Relaxed structures from a DFT study of these cases:
- Mo in place of one Nb atom 0.7 Å below the Si-terminated NbSi2(10-12) surface
- Mo in place of one Nb atom 1.2 Å below the Si-terminated NbSi2(10-12) surface
- Mo in place of one Nb atom 3.3 Å below the Si-terminated NbSi2(10-12) surface
- Mo in place of one Nb atom 4.1 Å below the Si-terminated NbSi2(10-12) surface

They can include metastable forms, forms that only their symmetry keeps from distorting, and reference structures, such as a clean host or a free molecule. Many lattices were held, and may come from another functional. Learned potentials proposed many of the starting structures, and made any amorphous part.

A slab (1 Mo, 23 Nb and 52 Si atoms), relaxed in rev-vdW-DF2 with the first 24 atoms held:
76
Lattice="9.6135 0 0 0 10.6258 0 0 0 23.9" pbc="T T F"
Si 1.15 6.619 5.537
Si 5.957 6.619 5.537
Si 3.553 10.208 5.5
Si 8.36 10.208 5.5
Si 2.403 2.51 5.987
Si 7.21 2.51 5.987
Si 3.657 5.579 6.362
Si 8.464 5.579 6.362
Nb 1.202 9.098 6.381
Nb 6.008 9.098 6.381
Nb 0 1.47 6.812
Nb 4.807 1.47 6.812
Nb 1.202 4.468 7.243
Nb 6.008 4.468 7.243
Si 3.657 7.987 7.262
Si 8.464 7.987 7.262
Si 2.403 0.43 7.637
Si 7.21 0.43 7.637
Si 3.553 3.358 8.124
Si 8.36 3.358 8.124
Si 1.15 6.947 8.087
Si 5.957 6.947 8.087
Si 0 9.874 8.573
Si 4.807 9.874 8.573
Si 1.25 2.302 8.933
Si 6.058 2.302 8.933
Nb 3.597 5.83 8.975
Nb 8.404 5.83 8.975
Nb 2.388 8.826 9.414
Nb 7.196 8.826 9.413
Nb 3.595 1.196 9.838
Nb 8.402 1.197 9.84
Si 1.242 4.71 9.824
Si 6.058 4.71 9.823
Si 4.796 7.801 10.215
Si 9.597 7.804 10.216
Si 1.131 0.095 10.73
Si 5.94 0.093 10.73
Si 3.556 3.685 10.693
Si 8.36 3.688 10.698
Si 2.374 6.615 11.139
Si 7.188 6.617 11.149
Nb 1.205 2.585 11.562
Nb 6.004 2.582 11.557
Si 3.646 9.692 11.562
Si 8.454 9.693 11.567
Nb 4.808 5.608 11.945
Nb 9.61 5.605 11.965
Si 3.66 1.472 12.444
Si 8.467 1.483 12.448
Nb 1.175 8.568 12.409
Nb 5.977 8.565 12.42
Si 2.388 4.568 12.78
Si 7.193 4.555 12.802
Si 3.514 7.444 13.235
Si 5.984 0.393 13.347
Si 8.33 7.457 13.272
Si 1.181 0.383 13.357
Si 4.781 3.338 13.797
Si 9.607 3.342 13.813
Nb 3.575 9.903 14.146
Nb 8.379 9.922 14.151
Si 1.186 6.479 14.269
Si 5.987 6.475 14.268
Nb 2.401 2.346 14.515
Nb 7.189 2.355 14.517
Mo 3.612 5.32 14.817
Nb 8.414 5.314 14.953
Si 1.213 8.947 15.042
Si 6.013 8.95 15.069
Si 0.043 1.327 15.312
Si 4.854 1.316 15.306
Si 3.968 7.659 15.616
Si 1.241 4.44 15.664
Si 5.937 4.44 15.658
Si 8.704 7.752 15.673

A slab (1 Mo, 23 Nb and 52 Si atoms), relaxed in rev-vdW-DF2 with the first 24 atoms held:
76
Lattice="9.6135 0 0 0 10.6258 0 0 0 23.9" pbc="T T F"
Si 1.15 6.619 5.537
Si 5.957 6.619 5.537
Si 3.553 10.208 5.5
Si 8.36 10.208 5.5
Si 2.403 2.51 5.987
Si 7.21 2.51 5.987
Si 3.657 5.579 6.362
Si 8.464 5.579 6.362
Nb 1.202 9.098 6.381
Nb 6.008 9.098 6.381
Nb 0 1.47 6.812
Nb 4.807 1.47 6.812
Nb 1.202 4.468 7.243
Nb 6.008 4.468 7.243
Si 3.657 7.987 7.262
Si 8.464 7.987 7.262
Si 2.403 0.43 7.637
Si 7.21 0.43 7.637
Si 3.553 3.358 8.124
Si 8.36 3.358 8.124
Si 1.15 6.947 8.087
Si 5.957 6.947 8.087
Si 0 9.874 8.573
Si 4.807 9.874 8.573
Si 1.253 2.304 8.925
Si 6.059 2.303 8.932
Nb 3.595 5.831 8.976
Nb 8.4 5.832 8.977
Nb 2.39 8.824 9.416
Nb 7.197 8.823 9.417
Nb 3.596 1.197 9.837
Nb 8.405 1.199 9.837
Si 1.245 4.715 9.824
Si 6.051 4.713 9.828
Si 4.796 7.8 10.221
Si 9.6 7.798 10.22
Si 1.135 0.093 10.724
Si 5.943 0.093 10.734
Si 3.559 3.688 10.693
Si 8.356 3.69 10.696
Si 2.385 6.618 11.153
Si 7.19 6.614 11.157
Nb 1.197 2.583 11.538
Nb 6.008 2.585 11.558
Si 3.651 9.687 11.565
Si 8.456 9.688 11.566
Nb 0.007 5.601 11.973
Nb 4.809 5.601 11.975
Si 3.676 1.468 12.439
Si 8.466 1.47 12.444
Nb 1.179 8.566 12.408
Nb 5.984 8.57 12.413
Si 2.394 4.538 12.801
Si 7.193 4.558 12.803
Si 1.19 0.399 13.334
Si 3.53 7.459 13.277
Si 8.336 7.459 13.278
Si 5.978 0.389 13.378
Si 9.597 3.343 13.755
Si 4.781 3.352 13.779
Nb 3.569 9.93 14.147
Nb 8.4 9.929 14.146
Si 1.185 6.484 14.311
Si 5.99 6.481 14.306
Mo 2.377 2.358 14.394
Nb 7.199 2.341 14.523
Nb 3.605 5.307 14.946
Nb 8.42 5.293 14.938
Si 1.207 8.965 15.041
Si 6.027 8.957 15.046
Si 0.098 1.371 15.285
Si 4.762 1.376 15.297
Si 1.21 4.34 15.645
Si 5.98 4.402 15.695
Si 3.91 7.747 15.67
Si 8.727 7.723 15.676

A slab (1 Mo, 23 Nb and 52 Si atoms), relaxed in rev-vdW-DF2 with the first 24 atoms held:
76
Lattice="9.6135 0 0 0 10.6258 0 0 0 23.9" pbc="T T F"
Si 1.15 6.619 5.537
Si 5.957 6.619 5.537
Si 3.553 10.208 5.5
Si 8.36 10.208 5.5
Si 2.403 2.51 5.987
Si 7.21 2.51 5.987
Si 3.657 5.579 6.362
Si 8.464 5.579 6.362
Nb 1.202 9.098 6.381
Nb 6.008 9.098 6.381
Nb 0 1.47 6.812
Nb 4.807 1.47 6.812
Nb 1.202 4.468 7.243
Nb 6.008 4.468 7.243
Si 3.657 7.987 7.262
Si 8.464 7.987 7.262
Si 2.403 0.43 7.637
Si 7.21 0.43 7.637
Si 3.553 3.358 8.124
Si 8.36 3.358 8.124
Si 1.15 6.947 8.087
Si 5.957 6.947 8.087
Si 0 9.874 8.573
Si 4.807 9.874 8.573
Si 1.251 2.306 8.928
Si 6.057 2.301 8.93
Nb 3.589 5.833 8.979
Nb 8.403 5.833 8.978
Nb 2.388 8.826 9.401
Nb 7.202 8.82 9.419
Nb 3.594 1.195 9.837
Nb 8.402 1.195 9.837
Si 1.245 4.712 9.827
Si 6.049 4.712 9.829
Si 4.789 7.802 10.216
Si 9.612 7.81 10.223
Si 1.14 0.082 10.727
Si 5.94 0.092 10.724
Si 3.555 3.692 10.694
Si 8.359 3.687 10.695
Si 2.364 6.63 11.163
Si 7.191 6.615 11.155
Nb 1.204 2.572 11.551
Nb 6.009 2.58 11.551
Si 3.637 9.684 11.561
Si 8.461 9.682 11.56
Nb 4.797 5.617 11.972
Nb 9.612 5.592 11.97
Si 3.666 1.476 12.436
Si 8.474 1.471 12.437
Mo 1.17 8.577 12.369
Nb 5.982 8.57 12.4
Si 2.388 4.557 12.79
Si 7.191 4.551 12.798
Si 1.183 0.365 13.327
Si 5.987 0.389 13.344
Si 3.502 7.473 13.262
Si 8.35 7.462 13.262
Si 4.801 3.334 13.795
Si 9.608 3.333 13.785
Nb 3.582 9.923 14.143
Nb 8.386 9.92 14.132
Si 1.179 6.479 14.284
Si 5.984 6.489 14.302
Nb 2.401 2.339 14.507
Nb 7.21 2.34 14.508
Nb 3.598 5.308 14.931
Nb 8.417 5.31 14.93
Si 1.203 8.946 14.95
Si 6.003 8.958 15.027
Si 0.063 1.317 15.289
Si 4.858 1.32 15.306
Si 1.177 4.391 15.68
Si 5.983 4.399 15.679
Si 3.875 7.741 15.663
Si 8.708 7.74 15.664

A slab (1 Mo, 23 Nb and 52 Si atoms), relaxed in rev-vdW-DF2 with the first 24 atoms held:
76
Lattice="9.6135 0 0 0 10.6258 0 0 0 23.9" pbc="T T F"
Si 1.15 6.619 5.537
Si 5.957 6.619 5.537
Si 3.553 10.208 5.5
Si 8.36 10.208 5.5
Si 2.403 2.51 5.987
Si 7.21 2.51 5.987
Si 3.657 5.579 6.362
Si 8.464 5.579 6.362
Nb 1.202 9.098 6.381
Nb 6.008 9.098 6.381
Nb 0 1.47 6.812
Nb 4.807 1.47 6.812
Nb 1.202 4.468 7.243
Nb 6.008 4.468 7.243
Si 3.657 7.987 7.262
Si 8.464 7.987 7.262
Si 2.403 0.43 7.637
Si 7.21 0.43 7.637
Si 3.553 3.358 8.124
Si 8.36 3.358 8.124
Si 1.15 6.947 8.087
Si 5.957 6.947 8.087
Si 0 9.874 8.573
Si 4.807 9.874 8.573
Si 1.263 2.307 8.943
Si 6.061 2.303 8.927
Nb 3.592 5.83 8.977
Nb 8.404 5.829 8.976
Nb 2.386 8.83 9.412
Nb 7.197 8.828 9.41
Nb 3.605 1.204 9.825
Nb 8.402 1.199 9.828
Si 1.24 4.713 9.831
Si 6.05 4.716 9.822
Si 4.792 7.801 10.213
Si 9.599 7.805 10.216
Si 1.134 0.127 10.734
Si 5.944 0.097 10.716
Si 3.548 3.678 10.691
Si 8.383 3.682 10.698
Si 2.381 6.618 11.15
Si 7.19 6.619 11.149
Mo 1.2 2.591 11.536
Nb 6.011 2.586 11.54
Si 3.652 9.694 11.549
Si 8.46 9.695 11.553
Nb 0.001 5.614 11.965
Nb 4.8 5.595 11.963
Si 3.655 1.482 12.427
Si 8.486 1.483 12.421
Nb 1.178 8.583 12.399
Nb 5.982 8.573 12.4
Si 2.375 4.54 12.773
Si 7.2 4.558 12.783
Si 1.184 0.404 13.327
Si 5.99 0.398 13.335
Si 3.523 7.459 13.264
Si 8.329 7.462 13.27
Si 0.01 3.337 13.751
Si 4.805 3.34 13.778
Nb 3.58 9.93 14.122
Nb 8.39 9.93 14.127
Si 1.183 6.492 14.298
Si 5.988 6.484 14.289
Nb 2.41 2.342 14.508
Nb 7.222 2.352 14.49
Nb 3.604 5.306 14.919
Nb 8.417 5.305 14.921
Si 1.211 8.981 15.037
Si 6.014 8.979 15.029
Si 0.058 1.34 15.286
Si 4.865 1.338 15.297
Si 1.174 4.388 15.653
Si 5.987 4.403 15.671
Si 3.902 7.74 15.654
Si 8.734 7.735 15.66
